Relaxed point defects in Zr4TiCN4 (I4/m)

Each is one defect in a periodic cell, named by the atoms that it adds and removes. Nearby atoms may have rearranged, and its site needn't be the most stable one. Unless it was free, the lattice is the bulk crystal's, which may come from another functional.

Cu in place of one Zr atom (C8CuN32Ti8Zr31), relaxed in r2SCAN:
80
Lattice="-7.2093 7.2093 0 7.2093 0 9.069 14.4187 14.4187 18.138" pbc="T T T"
Zr -5.081 7.952 2.245
N -1.472 4.319 2.259
N 0.724 5.077 4.53
N -2.128 6.494 4.535
Zr -2.891 8.679 4.538
Zr 1.471 2.896 4.564
N 4.332 1.473 6.804
Ti 3.628 3.589 6.8
Zr 0.728 5.094 6.804
N 2.887 5.757 6.808
C 0.001 7.218 6.809
Zr 2.126 7.99 6.835
Zr -0.671 9.363 6.839
N -1.475 11.531 6.806
N 6.425 2.1 9.063
C 3.615 3.596 9.065
Zr 5.779 4.297 9.066
Zr 2.892 5.708 9.067
N 5.071 6.493 9.068
Ti 0.037 7.254 9.063
N 2.121 7.883 9.069
Zr 4.291 8.682 9.064
N 0.669 12.382 9.062
Cu 1.896 10.053 9.38
Zr 7.924 5.053 11.301
Zr 5.073 6.491 11.331
C 7.204 7.205 11.333
N 4.32 8.689 11.336
Zr 6.481 9.349 11.332
N 5.726 11.539 11.334
N 2.88 12.932 11.333
Zr 2.128 15.118 11.327
N 8.661 2.881 11.404
Ti 3.614 10.833 11.368
Zr 10.089 5.74 13.608
Ti 7.222 7.227 13.601
N 9.334 7.936 13.606
N 6.492 9.341 13.608
Zr 8.678 10.104 13.556
C 3.61 10.818 13.606
Zr 5.753 11.534 13.609
N 7.932 12.285 13.601
N 5.082 13.704 13.6
Zr 4.315 15.89 13.599
N 8.672 10.099 15.785
Zr 12.28 6.492 15.873
N 11.526 8.692 15.871
Ti 10.759 10.81 15.856
Zr 7.932 12.246 15.9
N 10.088 12.934 15.872
C 7.201 14.415 15.868
Zr 9.333 15.117 15.872
Zr 6.481 16.563 15.868
N 5.735 18.754 15.868
N 13.678 9.346 18.134
C 10.871 10.836 18.117
Zr 12.968 11.533 18.131
Zr 10.046 12.899 18.134
N 12.273 13.69 18.135
Ti 7.211 14.463 18.133
N 9.319 15.123 18.134
Zr 11.491 15.877 18.132
Zr 8.671 17.309 18.133
N 7.931 19.509 18.134
N 15.891 10.089 20.386
Zr 15.133 12.296 20.397
Zr 12.277 13.706 20.4
C 14.42 14.427 20.395
N 11.539 15.894 20.397
Zr 13.729 16.563 20.361
Ti 10.836 18.014 20.398
N 10.093 20.167 20.397
Zr 17.298 12.944 22.668
Ti 14.426 14.441 22.675
N 16.544 15.143 22.667
N 13.7 16.549 22.661
C 10.816 18.025 22.666
Zr 12.961 18.742 22.668
Zr 19.489 13.707 24.942
N 15.888 17.301 24.941

Cu in place of one Ti atom (C8CuN32Ti7Zr32), relaxed in r2SCAN:
80
Lattice="-7.2093 7.2093 0 7.2093 0 9.069 14.4187 14.4187 18.138" pbc="T T T"
Cu 0.144 0.29 0.316
N -1.481 4.324 2.264
Zr -5.063 7.934 2.276
Zr 1.467 2.879 4.538
N 0.72 5.08 4.532
N -2.129 6.49 4.531
Zr -2.869 8.673 4.535
C 0 7.206 6.705
N 4.328 1.474 6.802
Ti 3.608 3.604 6.803
Zr 0.716 5.085 6.807
N 2.883 5.731 6.802
Zr 2.12 7.921 6.799
Zr -0.716 9.324 6.798
N -1.483 11.533 6.802
N 6.447 2.237 9.06
Zr 5.737 4.366 9.066
Zr 2.846 5.745 9.064
N 5.056 6.503 9.065
N 2.244 7.964 9.06
Zr 4.371 8.682 9.066
Zr 1.463 10.076 9.065
N 0.698 12.264 9.066
N 8.687 2.883 11.334
Zr 7.923 5.059 11.337
Zr 5.061 6.494 11.334
C 7.211 7.209 11.331
N 4.328 8.691 11.332
Zr 6.498 9.358 11.333
Ti 3.611 10.82 11.333
N 5.738 11.537 11.329
N 2.886 12.935 11.332
Zr 2.153 15.128 11.336
Zr 10.088 5.745 13.603
Ti 7.213 7.206 13.557
N 9.34 7.926 13.601
N 6.494 9.339 13.599
Zr 8.674 10.085 13.601
C 3.608 10.814 13.602
Zr 5.748 11.545 13.6
N 7.931 12.287 13.596
N 5.079 13.699 13.598
Ti 7.211 14.417 13.637
Zr 4.334 15.881 13.604
Zr 12.268 6.498 15.868
N 11.535 8.693 15.872
N 8.686 10.089 15.872
Ti 10.818 10.815 15.87
Zr 7.917 12.265 15.864
N 10.093 12.931 15.87
C 7.21 14.417 15.863
Zr 9.363 15.124 15.865
Zr 6.5 16.567 15.868
N 5.735 18.742 15.871
N 13.716 9.355 18.134
C 10.817 10.812 18.136
Zr 12.969 11.577 18.132
Zr 10.048 12.946 18.133
N 12.161 13.646 18.129
Ti 7.213 14.409 18.134
N 9.361 15.113 18.135
Zr 11.568 15.863 18.133
Zr 8.682 17.25 18.133
C 10.816 18.018 18.136
N 7.973 19.361 18.129
N 15.903 10.091 20.4
Zr 15.14 12.286 20.39
Zr 12.29 13.696 20.391
N 11.539 15.892 20.401
Zr 13.691 16.561 20.416
Ti 10.814 18.023 20.4
N 10.09 20.155 20.399
C 14.42 14.417 20.5
Zr 17.296 12.953 22.671
N 16.554 15.138 22.67
N 13.701 16.552 22.672
C 10.815 18.022 22.67
Zr 12.955 18.755 22.674
Zr 19.51 13.699 24.944
N 15.906 17.298 24.941

Cu in place of one C atom (C7CuN32Ti8Zr32), relaxed in r2SCAN:
80
Lattice="-7.2093 7.2093 0 7.2093 0 9.069 14.4187 14.4187 18.138" pbc="T T T"
N -1.487 4.361 2.267
Zr -4.923 7.986 2.267
Zr 1.455 2.866 4.526
C 3.605 3.605 4.543
N 0.719 5.078 4.538
N -2.132 6.491 4.538
Ti 0 7.209 4.55
Zr -2.88 8.678 4.545
N 4.323 1.482 6.804
Ti 3.605 3.605 6.802
Zr 0.723 5.064 6.801
N 2.886 5.727 6.804
C 0 7.209 6.764
Zr 2.145 7.932 6.801
Zr -0.723 9.355 6.801
N -1.482 11.532 6.799
Ti 0 7.209 8.918
N 6.484 2.149 9.046
N 2.149 7.934 9.046
C 3.605 3.605 9.06
Zr 5.741 4.329 9.058
Zr 2.866 5.755 9.078
N 5.078 6.491 9.066
Zr 4.329 8.678 9.058
Zr 1.455 10.075 9.078
N 0.719 12.287 9.066
N 8.701 2.905 11.336
Zr 7.937 5.073 11.336
Zr 5.073 6.482 11.336
C 7.209 7.209 11.336
N 4.361 8.697 11.336
Zr 6.482 9.345 11.336
Ti 3.605 10.814 11.336
N 5.718 11.513 11.336
N 2.848 12.931 11.336
Zr 2.136 15.147 11.336
Zr 10.089 5.741 13.614
N 9.341 7.928 13.607
N 6.491 9.341 13.607
Zr 8.678 10.089 13.614
C 10.814 10.814 13.612
Zr 5.755 11.553 13.595
N 7.934 12.27 13.627
N 5.06 13.694 13.627
Zr 4.344 15.873 13.595
Ti 7.209 14.419 13.755
Zr 12.273 6.487 15.872
N 11.532 8.692 15.868
N 8.692 10.096 15.873
Ti 10.814 10.814 15.871
Zr 7.932 12.273 15.872
N 10.096 12.937 15.868
C 7.209 14.419 15.909
Zr 9.355 15.141 15.872
Zr 6.487 16.564 15.872
N 5.727 18.742 15.873
N 13.7 9.341 18.135
C 10.814 10.814 18.129
Zr 12.964 11.553 18.147
Zr 10.089 12.95 18.127
N 12.27 13.694 18.115
Ti 7.209 14.419 18.123
N 9.341 15.137 18.135
Zr 11.553 15.873 18.147
Zr 8.678 17.299 18.127
N 7.934 19.479 18.115
N 15.906 10.058 20.405
Zr 15.195 12.132 20.405
Zr 12.132 13.642 20.405
Cu 14.419 14.419 20.405
N 11.513 15.91 20.405
Zr 13.642 16.705 20.405
Ti 10.814 18.023 20.405
N 10.115 20.137 20.405
Zr 17.284 12.964 22.664
N 16.568 15.144 22.696
N 13.694 16.568 22.696
Zr 12.95 18.748 22.684
Zr 19.483 13.696 24.939
N 15.901 17.305 24.937

Cu in place of one N atom (C8CuN31Ti8Zr32), relaxed in r2SCAN:
80
Lattice="-7.2093 7.2093 0 7.2093 0 9.069 14.4187 14.4187 18.138" pbc="T T T"
Ti -0.01 0.009 0
N -1.507 4.306 2.292
Zr -5.065 7.938 2.271
Zr 1.476 2.873 4.547
N -2.124 6.491 4.532
Zr -2.882 8.675 4.535
C -3.601 10.809 4.534
N 0.729 5.082 4.59
N 4.325 1.475 6.798
Ti 3.614 3.602 6.79
Zr 0.723 5.074 6.809
N 2.891 5.737 6.805
C 0.009 7.213 6.795
Zr 2.144 7.938 6.8
Zr -0.706 9.368 6.811
N -1.507 11.516 6.78
N 6.482 2.099 9.07
Zr 5.638 4.272 9.07
Zr 2.885 5.749 9.07
N 5.038 6.509 9.07
N 2.143 7.894 9.07
Zr 4.324 8.676 9.07
Zr 1.487 10.008 9.07
Cu 0.676 12.393 9.071
Zr 5.094 6.473 11.325
N 4.329 8.678 11.343
Zr 6.487 9.349 11.349
Ti 3.585 10.843 11.336
N 5.744 11.536 11.339
Zr 2.132 15.112 11.328
N 8.703 2.864 11.362
C 7.205 7.225 11.371
N 2.917 12.949 11.366
Zr 7.935 5.046 11.486
Zr 10.114 5.741 13.614
Ti 7.208 7.227 13.595
N 9.349 7.925 13.6
N 6.49 9.334 13.606
Zr 8.685 10.082 13.594
Zr 5.735 11.527 13.601
N 7.938 12.292 13.55
N 5.085 13.701 13.609
Ti 7.208 14.436 13.616
Zr 4.328 15.884 13.605
C 3.608 18.018 13.607
Zr 7.935 12.255 15.724
N 8.703 10.073 15.848
N 10.126 12.949 15.843
C 7.205 14.434 15.839
Zr 12.303 6.473 15.885
N 11.537 8.678 15.867
Ti 10.794 10.843 15.873
Zr 9.342 15.113 15.881
Zr 6.487 16.559 15.86
N 5.744 18.746 15.87
Ti 14.356 7.392 18.138
N 13.688 9.377 18.139
C 10.828 10.81 18.139
Zr 12.964 11.525 18.139
Zr 10.233 12.996 18.139
N 12.344 13.71 18.139
N 9.354 15.178 18.139
Zr 11.535 15.876 18.139
Zr 8.676 17.307 18.139
C 10.781 18.011 18.139
N 7.932 19.505 18.139
N 15.898 10.087 20.405
Zr 15.142 12.283 20.4
Zr 12.293 13.703 20.415
C 14.428 14.422 20.414
N 11.535 15.894 20.411
Zr 13.713 16.577 20.398
Ti 10.824 18.02 20.419
N 10.1 20.156 20.404
Zr 17.323 12.95 22.664
N 16.558 15.134 22.678
N 13.7 16.543 22.672
Zr 12.944 18.736 22.677
Zr 19.502 13.703 24.932
N 15.899 17.297 24.942
